Relaxed structures: I4/mmm TaNi2(001) on Fm-3m MgO(100)

8 cells of TaNi2(001) on 9 of MgO(100), with [110] along [011]; the film is strained by +0.1% and +0.1% in the plane and +0.1% along its normal. The learned potential PET-MAD placed the film on the substrate, for up to three pairs of terminations. DFT then relaxed up to 6 Å on each side of the interface, with the rest of the substrate held and the rest of the film rigid, and the same atoms of each slab alone.

The strained slab of I4/mmm TaNi2(001) alone (48 Ni and 24 Ta atoms), relaxed in r2SCAN+rVV10:
72
Lattice="8.8772 0 0 0 8.8772 0 0 0 24" pbc="T T F"
Ni 0.004 0.737 6.85
Ni 4.442 0.738 6.85
Ni 2.224 2.957 6.85
Ni 6.661 2.959 6.85
Ni 0.003 5.177 6.849
Ni 4.443 5.175 6.85
Ni 2.222 7.397 6.85
Ni 6.662 7.396 6.85
Ta 2.223 0.738 8.105
Ta 6.662 0.738 8.104
Ta 0.004 2.957 8.104
Ta 4.443 2.957 8.105
Ta 2.223 5.177 8.104
Ta 6.662 5.177 8.105
Ta 0.004 7.396 8.105
Ta 4.442 7.396 8.104
Ni 0.003 0.738 9.417
Ni 4.443 0.737 9.417
Ni 2.223 2.959 9.417
Ni 6.662 2.958 9.417
Ni 0.005 5.176 9.417
Ni 4.442 5.176 9.417
Ni 2.224 7.396 9.417
Ni 6.662 7.397 9.417
Ni 2.223 0.738 10.684
Ni 6.662 0.738 10.684
Ni 0.004 2.957 10.684
Ni 4.443 2.957 10.684
Ni 2.224 5.177 10.684
Ni 6.662 5.177 10.684
Ni 0.004 7.396 10.684
Ni 4.443 7.396 10.684
Ta 0.004 0.738 12.002
Ta 4.443 0.738 12.002
Ta 2.223 2.957 12.002
Ta 6.662 2.957 12.002
Ta 0.004 5.177 12.002
Ta 4.443 5.177 12.002
Ta 2.223 7.396 12.002
Ta 6.662 7.396 12.002
Ni 2.223 0.738 13.306
Ni 6.661 0.738 13.306
Ni 0.004 2.958 13.306
Ni 4.442 2.958 13.306
Ni 2.223 5.177 13.306
Ni 6.661 5.177 13.306
Ni 0.004 7.396 13.306
Ni 4.442 7.396 13.306
Ni 0.002 0.738 14.571
Ni 4.441 0.738 14.571
Ni 2.221 2.957 14.571
Ni 6.66 2.957 14.571
Ni 0.002 5.177 14.571
Ni 4.441 5.177 14.571
Ni 2.221 7.396 14.571
Ni 6.66 7.396 14.571
Ta 2.217 0.734 15.922
Ta 6.656 0.734 15.922
Ta 4.437 2.953 15.922
Ta 8.875 2.953 15.922
Ta 2.217 5.172 15.922
Ta 6.656 5.172 15.922
Ta 4.437 7.391 15.922
Ta 8.875 7.391 15.922
Ni 4.436 0.734 17.145
Ni 8.874 0.734 17.145
Ni 2.217 2.953 17.145
Ni 6.655 2.953 17.145
Ni 4.436 5.172 17.145
Ni 8.874 5.172 17.145
Ni 2.217 7.392 17.145
Ni 6.655 7.392 17.145
